Relaxed structures from a DFT study of Sc(CH3NC(CH3)NCH2)(Me-amd)2 adsorbed on Sc/Si-terminated ScSi(010) (axes c < a < b)

They can include metastable forms and reference structures, such as a clean host or a free molecule. Learned potentials proposed many of the starting structures, and made any amorphous part.

A slab (C12H26N6Sc45Si44), relaxed in rev-vdW-DF2 with the first 44 atoms held:
133
Lattice="13.552 0 0 -4.034 11.804 0 0 0 27.5" pbc="T T F"
Sc 0.741 0.536 6
Sc 8.998 1.61 6
Sc 3.703 2.683 6
Sc 11.96 3.756 6
Sc 6.666 4.829 6
Sc 1.371 5.902 6
Sc 9.628 6.975 6
Sc 4.334 8.048 6
Sc -0.961 9.121 6
Sc 7.296 10.194 6
Sc 2.001 11.267 6
Si 3.388 0 6.562
Si 11.645 1.073 6.562
Si 6.35 2.146 6.562
Si 1.056 3.219 6.562
Si 9.313 4.292 6.562
Si 4.018 5.365 6.562
Si -1.276 6.439 6.562
Si 6.981 7.512 6.562
Si 1.686 8.585 6.562
Si 9.943 9.658 6.562
Si 4.649 10.731 6.562
Si 10.164 0 8.182
Si 4.869 1.073 8.182
Si -0.425 2.146 8.182
Si 7.832 3.219 8.182
Si 2.537 4.292 8.182
Si 10.794 5.365 8.182
Si 5.5 6.439 8.182
Si 0.205 7.512 8.182
Si 8.462 8.585 8.182
Si 3.167 9.658 8.182
Si -2.127 10.731 8.182
Sc 7.517 0.536 8.744
Sc 2.222 1.61 8.744
Sc 10.479 2.683 8.744
Sc 5.184 3.756 8.744
Sc -0.11 4.829 8.744
Sc 8.147 5.902 8.744
Sc 2.852 6.975 8.744
Sc -2.442 8.048 8.744
Sc 5.815 9.121 8.744
Sc 0.52 10.194 8.744
Sc 8.777 11.267 8.744
Sc 10.162 0.024 10.916
Sc 4.858 1.08 10.946
Sc -0.432 2.14 10.948
Sc 7.822 3.225 10.932
Sc 2.544 4.291 10.943
Sc 10.804 5.356 10.922
Sc 0.219 7.507 10.947
Sc 8.48 8.583 10.929
Sc 3.155 9.66 10.945
Sc 5.516 6.445 10.953
Sc -2.129 10.723 10.96
Si 5.818 9.132 11.436
Si 7.502 0.539 11.488
Si 2.21 1.607 11.509
Si 10.48 2.683 11.509
Si 5.183 3.778 11.528
Si -0.103 4.82 11.483
Si 8.145 5.897 11.495
Si 2.869 6.973 11.521
Si -2.419 8.046 11.498
Si 0.514 10.188 11.526
Si 8.786 11.278 11.48
Si 7.272 10.221 12.972
Si 8.968 1.641 13.111
Si 1.364 5.873 13.121
Si 9.679 6.91 13.067
Si 4.422 8.098 13.086
Si 0.715 0.503 13.186
Si 3.697 2.712 13.179
Si 11.962 3.73 13.178
Si 6.672 4.879 13.181
Si -0.969 9.111 13.19
Si 1.998 11.264 13.163
Sc 3.374 0.018 13.576
Sc 6.349 2.158 13.56
Sc 1.052 3.213 13.577
Sc 9.313 4.288 13.567
Sc -1.257 6.41 13.571
Sc 11.56 0.998 13.724
Sc 9.795 9.551 13.685
Sc 4.687 10.794 13.659
Sc 4.014 5.474 13.776
Sc 7.158 7.662 13.805
Sc 1.769 8.521 13.75
C 8.54 8.752 15.493
N 11.005 0.289 15.781
H 12.76 1.459 15.787
N 3.655 6.109 15.807
N 2.176 7.93 15.786
Sc 4.56 8.258 15.802
H 8.613 9.842 15.753
H 5.039 4.521 15.864
N 7.269 8.202 15.937
H 9.408 8.215 15.932
H 0.832 9.557 15.858
N 4.98 10.859 15.87
H 2.895 10.755 16.04
C 12.117 0.902 16.502
C 2.819 6.951 16.546
C 1.208 8.749 16.518
C 6.048 11.457 16.481
C 4.348 5.05 16.553
C 3.775 10.752 16.699
H 0.329 8.163 16.834
H 12.788 0.162 16.978
H 3.648 4.295 16.952
H 11.788 1.632 17.261
C 7.007 8.119 17.252
H 3.724 9.825 17.338
H 4.977 5.435 17.376
H 1.632 9.244 17.417
H 3.658 11.587 17.41
H 1.335 5.79 17.579
N 5.742 7.891 17.608
C 2.197 6.452 17.821
C 6.146 11.425 17.993
H 8.894 7.548 18.1
H 8.613 9.284 18.089
C 8.119 8.315 18.252
H 7.184 11.257 18.309
H 9.867 0.585 18.429
H 2.901 5.861 18.418
H 5.526 10.634 18.427
H 1.819 7.263 18.454
C 5.399 7.674 19.002
H 4.315 7.522 19.079
H 7.769 8.261 19.288
H 5.892 6.779 19.428
H 5.655 8.533 19.651

A slab (C12H26N6Sc45Si44), relaxed in rev-vdW-DF2 with the first 44 atoms held:
133
Lattice="13.552 0 0 -4.034 11.804 0 0 0 27.5" pbc="T T F"
Sc 0.741 0.536 6
Sc 8.998 1.61 6
Sc 3.703 2.683 6
Sc 11.96 3.756 6
Sc 6.666 4.829 6
Sc 1.371 5.902 6
Sc 9.628 6.975 6
Sc 4.334 8.048 6
Sc -0.961 9.121 6
Sc 7.296 10.194 6
Sc 2.001 11.267 6
Si 3.388 0 6.562
Si 11.645 1.073 6.562
Si 6.35 2.146 6.562
Si 1.056 3.219 6.562
Si 9.313 4.292 6.562
Si 4.018 5.365 6.562
Si -1.276 6.439 6.562
Si 6.981 7.512 6.562
Si 1.686 8.585 6.562
Si 9.943 9.658 6.562
Si 4.649 10.731 6.562
Si 10.164 0 8.182
Si 4.869 1.073 8.182
Si -0.425 2.146 8.182
Si 7.832 3.219 8.182
Si 2.537 4.292 8.182
Si 10.794 5.365 8.182
Si 5.5 6.439 8.182
Si 0.205 7.512 8.182
Si 8.462 8.585 8.182
Si 3.167 9.658 8.182
Si -2.127 10.731 8.182
Sc 7.517 0.536 8.744
Sc 2.222 1.61 8.744
Sc 10.479 2.683 8.744
Sc 5.184 3.756 8.744
Sc -0.11 4.829 8.744
Sc 8.147 5.902 8.744
Sc 2.852 6.975 8.744
Sc -2.442 8.048 8.744
Sc 5.815 9.121 8.744
Sc 0.52 10.194 8.744
Sc 8.777 11.267 8.744
Sc 7.822 3.228 10.932
Sc 10.786 5.367 10.928
Sc 5.496 6.432 10.935
Sc 0.208 7.512 10.926
Sc 8.466 8.585 10.933
Sc 3.175 9.664 10.941
Sc -2.118 10.736 10.947
Sc 4.868 1.075 10.951
Sc -0.43 2.143 10.959
Sc 2.535 4.294 10.953
Sc 6.131 11.801 10.951
Si 7.518 0.542 11.493
Si 2.233 1.618 11.504
Si 10.469 2.682 11.494
Si 5.168 3.748 11.507
Si -0.121 4.825 11.497
Si 8.144 5.908 11.493
Si 2.853 6.98 11.49
Si -2.44 8.049 11.49
Si 5.823 9.12 11.483
Si 0.527 10.195 11.499
Si 8.781 11.264 11.505
Si 0.762 0.556 13.097
Si 8.986 1.631 13.136
Si 11.923 3.769 13.123
Si 1.363 5.911 13.147
Si -0.942 9.087 13.118
Si 7.309 10.17 13.117
Si 3.687 2.675 13.213
Si 6.656 4.832 13.162
Si 9.631 6.99 13.163
Si 4.341 8.062 13.167
Si 2.025 11.261 13.16
Sc 6.353 2.153 13.563
Sc 9.299 4.31 13.562
Sc 4.016 5.375 13.566
Sc -1.282 6.436 13.554
Sc 6.981 7.509 13.558
Sc 1.694 8.577 13.559
Sc 4.696 10.761 13.603
Sc 11.639 1.042 13.739
Sc 1.003 3.23 13.696
Sc 9.97 9.695 13.666
Sc -0.659 11.753 13.678
N 0.323 2.936 15.828
N -1.191 11.048 15.838
Sc 1.026 0.75 15.948
N 12.351 1.234 15.898
N -3.298 10.162 15.878
H 4.738 0.151 15.955
C 11.077 0.615 15.965
H 1.845 4.364 16.062
H 8.258 9.586 16.087
C 12.643 2.492 16.245
H 4.119 2.784 16.292
H 0.716 10.224 16.327
H 7.099 11.383 16.313
H 10.274 1.19 16.445
H 0.227 4.993 16.414
C -2.045 10.166 16.381
C 0.874 4.103 16.516
H 11.377 4.195 16.517
C 0.132 11.154 16.453
H 9.403 8.322 16.586
C 9.217 9.411 16.597
C 11.76 3.339 17.106
N 2.605 1.745 17.267
C 3.791 2.564 17.321
H -0.684 8.783 17.279
H 10.908 2.764 17.486
C -1.623 9.299 17.532
H 0.079 11.409 17.524
H 1.061 3.916 17.59
H 9.113 9.746 17.643
H 4.638 2.07 17.84
H 3.627 3.536 17.829
H -2.379 8.548 17.781
H -1.231 3.752 17.957
N 0.862 0.655 18.151
C 1.942 1.422 18.37
H -1.433 9.915 18.426
H 8.497 11.797 18.733
C -0.097 0.37 19.194
C 2.363 1.899 19.739
H -0.376 1.263 19.786
H 3.449 1.785 19.866
H 2.141 2.973 19.859
H -3.78 11.403 19.91
H 1.854 1.353 20.541

A slab (C12H26N6Sc45Si44), relaxed in rev-vdW-DF2 with the first 44 atoms held:
133
Lattice="13.552 0 0 -4.034 11.804 0 0 0 27.5" pbc="T T F"
Sc 0.741 0.536 6
Sc 8.998 1.61 6
Sc 3.703 2.683 6
Sc 11.96 3.756 6
Sc 6.666 4.829 6
Sc 1.371 5.902 6
Sc 9.628 6.975 6
Sc 4.334 8.048 6
Sc -0.961 9.121 6
Sc 7.296 10.194 6
Sc 2.001 11.267 6
Si 3.388 0 6.562
Si 11.645 1.073 6.562
Si 6.35 2.146 6.562
Si 1.056 3.219 6.562
Si 9.313 4.292 6.562
Si 4.018 5.365 6.562
Si -1.276 6.439 6.562
Si 6.981 7.512 6.562
Si 1.686 8.585 6.562
Si 9.943 9.658 6.562
Si 4.649 10.731 6.562
Si 10.164 0 8.182
Si 4.869 1.073 8.182
Si -0.425 2.146 8.182
Si 7.832 3.219 8.182
Si 2.537 4.292 8.182
Si 10.794 5.365 8.182
Si 5.5 6.439 8.182
Si 0.205 7.512 8.182
Si 8.462 8.585 8.182
Si 3.167 9.658 8.182
Si -2.127 10.731 8.182
Sc 7.517 0.536 8.744
Sc 2.222 1.61 8.744
Sc 10.479 2.683 8.744
Sc 5.184 3.756 8.744
Sc -0.11 4.829 8.744
Sc 8.147 5.902 8.744
Sc 2.852 6.975 8.744
Sc -2.442 8.048 8.744
Sc 5.815 9.121 8.744
Sc 0.52 10.194 8.744
Sc 8.777 11.267 8.744
Sc 4.881 1.093 10.939
Sc 7.831 3.191 10.917
Sc 10.793 5.355 10.938
Sc 5.472 6.443 10.934
Sc 8.434 8.567 10.946
Sc 3.173 9.666 10.913
Sc 6.151 11.794 10.934
Sc -0.412 2.144 10.953
Sc 2.53 4.303 10.969
Sc 0.186 7.526 10.951
Sc -2.124 10.726 10.955
Si 8.125 5.878 11.415
Si 7.522 0.533 11.5
Si 2.232 1.615 11.512
Si 10.497 2.675 11.489
Si 5.168 3.751 11.484
Si -0.118 4.848 11.544
Si 2.82 6.977 11.505
Si -2.46 8.044 11.516
Si 5.818 9.126 11.496
Si 0.535 10.213 11.456
Si 8.787 11.235 11.539
Si 6.684 4.803 12.976
Si 9.029 1.566 13.105
Si 9.508 6.894 13.063
Si 4.282 8.114 13.063
Si -0.914 9.18 13.103
Si 0.75 0.499 13.206
Si 3.723 2.725 13.181
Si 11.96 3.775 13.168
Si 1.353 5.923 13.226
Si 7.296 10.139 13.181
Si 2.011 11.295 13.163
Sc 3.413 0.018 13.559
Sc 11.647 1.063 13.57
Sc 1.066 3.2 13.596
Sc 9.262 4.2 13.638
Sc 1.676 8.627 13.558
Sc 4.652 10.732 13.565
Sc 6.426 2.216 13.708
Sc 4.162 5.481 13.696
Sc -1.414 6.586 13.804
Sc 6.783 7.36 13.809
Sc 9.978 9.493 13.768
C 5.443 6.277 15.517
Sc 9.261 6.667 15.746
C -2.315 8.396 15.673
H 5.169 1.786 15.786
N 6.957 2.901 15.774
H 5.338 5.183 15.751
N 9.835 8.757 15.791
N 8.976 4.092 15.851
N -2.081 6.959 15.858
H 11.068 4.241 15.955
H 4.6 6.828 15.984
N 6.739 6.765 15.975
H -0.302 9.133 16.021
H -1.555 10.382 16.056
C -1.337 9.336 16.34
C 5.844 2.296 16.504
C 7.914 3.487 16.47
C 10.225 4.048 16.636
H 9.784 10.75 16.611
C 9.412 9.726 16.808
H 8.311 9.773 16.8
H 5.209 3.04 17.021
H -1.027 5.495 16.951
C -1.234 6.574 16.996
H -0.254 7.082 16.987
H 10.399 3.056 17.089
H 6.171 1.534 17.232
C 6.997 6.794 17.301
H -1.375 9.287 17.447
H 10.271 4.793 17.459
N 8.271 6.91 17.666
H 9.741 9.444 17.826
C 7.865 3.446 17.983
H -1.704 6.789 17.98
H 5.351 5.693 18.139
H 5.125 7.439 18.142
H 6.848 3.657 18.342
C 5.874 6.648 18.297
H 8.134 2.443 18.356
H 8.546 4.173 18.436
C 8.66 7.11 19.047
H 9.75 7.247 19.093
H 6.231 6.692 19.331
H 8.198 8.007 19.497
H 8.414 6.246 19.693

A slab (C12H26N6Sc45Si44), relaxed in rev-vdW-DF2 with the first 44 atoms held:
133
Lattice="13.552 0 0 -4.034 11.804 0 0 0 27.5" pbc="T T F"
Sc 0.741 0.536 6
Sc 8.998 1.61 6
Sc 3.703 2.683 6
Sc 11.96 3.756 6
Sc 6.666 4.829 6
Sc 1.371 5.902 6
Sc 9.628 6.975 6
Sc 4.334 8.048 6
Sc -0.961 9.121 6
Sc 7.296 10.194 6
Sc 2.001 11.267 6
Si 3.388 0 6.562
Si 11.645 1.073 6.562
Si 6.35 2.146 6.562
Si 1.056 3.219 6.562
Si 9.313 4.292 6.562
Si 4.018 5.365 6.562
Si -1.276 6.439 6.562
Si 6.981 7.512 6.562
Si 1.686 8.585 6.562
Si 9.943 9.658 6.562
Si 4.649 10.731 6.562
Si 10.164 0 8.182
Si 4.869 1.073 8.182
Si -0.425 2.146 8.182
Si 7.832 3.219 8.182
Si 2.537 4.292 8.182
Si 10.794 5.365 8.182
Si 5.5 6.439 8.182
Si 0.205 7.512 8.182
Si 8.462 8.585 8.182
Si 3.167 9.658 8.182
Si -2.127 10.731 8.182
Sc 7.517 0.536 8.744
Sc 2.222 1.61 8.744
Sc 10.479 2.683 8.744
Sc 5.184 3.756 8.744
Sc -0.11 4.829 8.744
Sc 8.147 5.902 8.744
Sc 2.852 6.975 8.744
Sc -2.442 8.048 8.744
Sc 5.815 9.121 8.744
Sc 0.52 10.194 8.744
Sc 8.777 11.267 8.744
Sc 10.155 0.002 10.947
Sc -0.411 2.137 10.924
Sc 2.556 4.29 10.945
Sc 10.807 5.367 10.941
Sc 5.492 6.433 10.927
Sc 8.456 8.595 10.918
Sc 3.162 9.663 10.939
Sc -2.131 10.731 10.942
Sc 4.867 1.061 10.951
Sc 7.836 3.226 10.958
Sc 0.19 7.498 10.957
Si 7.502 0.549 11.516
Si 2.231 1.604 11.502
Si 10.479 2.686 11.484
Si 5.205 3.738 11.519
Si -0.091 4.823 11.482
Si 8.144 5.903 11.465
Si 2.841 6.975 11.498
Si -2.444 8.05 11.495
Si 5.807 9.127 11.497
Si 0.517 10.184 11.498
Si 8.772 11.27 11.499
Si 12.021 3.698 13.046
Si 8.973 1.674 13.107
Si 6.71 4.839 13.106
Si 9.581 7.009 13.07
Si 7.305 10.183 13.132
Si 1.996 11.255 13.149
Si 0.731 0.53 13.168
Si 3.728 2.673 13.191
Si 1.348 5.896 13.185
Si 4.328 8.056 13.158
Si -0.973 9.084 13.184
Sc 6.972 7.514 13.543
Sc 1.081 3.208 13.559
Sc 4.028 5.377 13.553
Sc 1.676 8.577 13.565
Sc 9.931 9.652 13.563
Sc -0.661 11.779 13.572
Sc 11.601 1.071 13.663
Sc -1.419 6.317 13.71
Sc 4.689 10.759 13.673
Sc 6.363 2.169 13.825
Sc 9.536 4.388 13.837
C 10.981 5.406 15.562
Sc 8.782 1.643 15.786
N 11.062 0.921 15.86
N 6.917 3.15 15.898
H -1.517 5.172 15.87
H 7.501 5.158 15.945
H 3.962 9.58 15.857
N 5.338 11.179 15.895
H 12.377 2.539 15.967
N 10.069 4.348 15.967
H 10.699 6.402 15.972
H 2.183 10.716 16.074
N 6.642 0.953 16.164
H 5.791 4.911 16.34
C 12.155 1.624 16.542
C 6.202 2.176 16.498
C 6.806 4.486 16.464
C 4.745 9.993 16.519
H 0.785 11.695 16.49
C 6.476 11.651 16.455
H 13.074 1.015 16.587
C 1.876 11.598 16.646
H 5.483 9.186 16.654
H 4.518 3.324 17.193
C 9.966 3.974 17.248
H 7.591 10.053 17.3
C 5.117 2.456 17.499
N 9.317 2.841 17.532
H 7.057 4.487 17.541
H 4.266 10.214 17.492
H 4.449 1.599 17.632
H 11.875 1.94 17.563
C 7.091 10.98 17.648
H 2.055 11.414 17.722
H 10.754 5.829 18.021
H 7.845 11.605 18.133
C 10.592 4.796 18.348
H 6.339 10.684 18.391
H 5.571 2.691 18.479
H 11.575 4.38 18.626
H 8.599 1.454 18.916
C 9.109 2.432 18.907
H 9.968 4.792 19.251
H 10.05 2.313 19.478
H 8.466 3.133 19.477
